Relaxed structures from a DFT study of these cases, among others:
- the reaction Y(NMe2)* + F* + HNMe2(g) → Y(NMe2)2* + HF(g) at a top Y atom (originally bonded to 8 F) on YF3(010)
- the reaction Y(NMe2)2* + F* → Y vacancy + YF(NMe2)2(g) at a top Y atom (originally bonded to 8 F) on YF3(010)
- the reaction Y* + 3 F* → Y vacancy + YF3(g) at a top Y atom (originally bonded to 8 F) on YF3(010)
- the reaction Y* + 3 F* + 2 HNMe2(g) → Y vacancy + YF(NMe2)2(g) + 2 HF(g) at a top Y atom (originally bonded to 8 F) on YF3(010)
- the etch reaction YF3(s) + 2 HNMe2(g) → YF(NMe2)2(g) + 2 HF(g) of bulk YF3 (Pnma)
- the reaction Y(NMe2)* + F* + Ga(NMe2)3(g) → Y(NMe2)2* + GaF(NMe2)2(g) at a top Y atom (originally bonded to 8 F) on YF3(010)
- the reaction Y* + 3 F* + 2 Ga(NMe2)3(g) → Y vacancy + YF(NMe2)2(g) + 2 GaF(NMe2)2(g) at a top Y atom (originally bonded to 8 F) on YF3(010)
- a top Y atom (originally bonded to 8 F) carrying 1 NMe2 (the surface has 1 F fewer) on YF3(010)

They can include metastable forms and reference structures, such as a clean host or a free molecule. Learned potentials proposed many of the starting structures, and made any amorphous part.

A molecule (C4FH12N2Y), relaxed in r2SCAN+rVV10:
20
C4FH12N2Y
Y 0.675 -0.131 -0.948
F 1.839 -0.372 -2.575
N -1.082 1.099 -1.084
C -1.437 1.747 -2.331
C -2.045 1.407 -0.052
H -0.707 1.513 -3.115
H -1.472 2.844 -2.235
H -2.425 1.428 -2.699
H -1.779 0.918 0.891
H -3.061 1.074 -0.317
H -2.109 2.488 0.149
N 1.216 -1.117 0.883
C 0.571 -1.114 2.176
C 2.41 -1.939 0.906
H -0.329 -0.491 2.164
H 1.229 -0.721 2.967
H 0.266 -2.124 2.49
H 2.19 -2.987 1.163
H 3.149 -1.58 1.64
H 2.903 -1.942 -0.074

A molecule (C4FH12N2Y), relaxed in r2SCAN+rVV10:
20
C4FH12N2Y
Y -0.372 0.039 -1.102
F -0.979 0.08 -3.023
N 0.083 -1.854 -0.194
C 0.535 -2.199 1.134
C -0.076 -3.042 -1.01
H 0.658 -1.304 1.751
H 1.505 -2.723 1.119
H -0.174 -2.862 1.654
H -0.417 -2.782 -2.02
H -0.814 -3.742 -0.588
H 0.867 -3.6 -1.12
N -0.161 1.881 -0.018
C -0.459 3.15 -0.649
C 0.268 2.071 1.349
H -0.784 3.004 -1.686
H 0.416 3.819 -0.673
H -1.262 3.695 -0.129
H 0.494 1.112 1.826
H -0.503 2.567 1.961
H 1.175 2.692 1.418
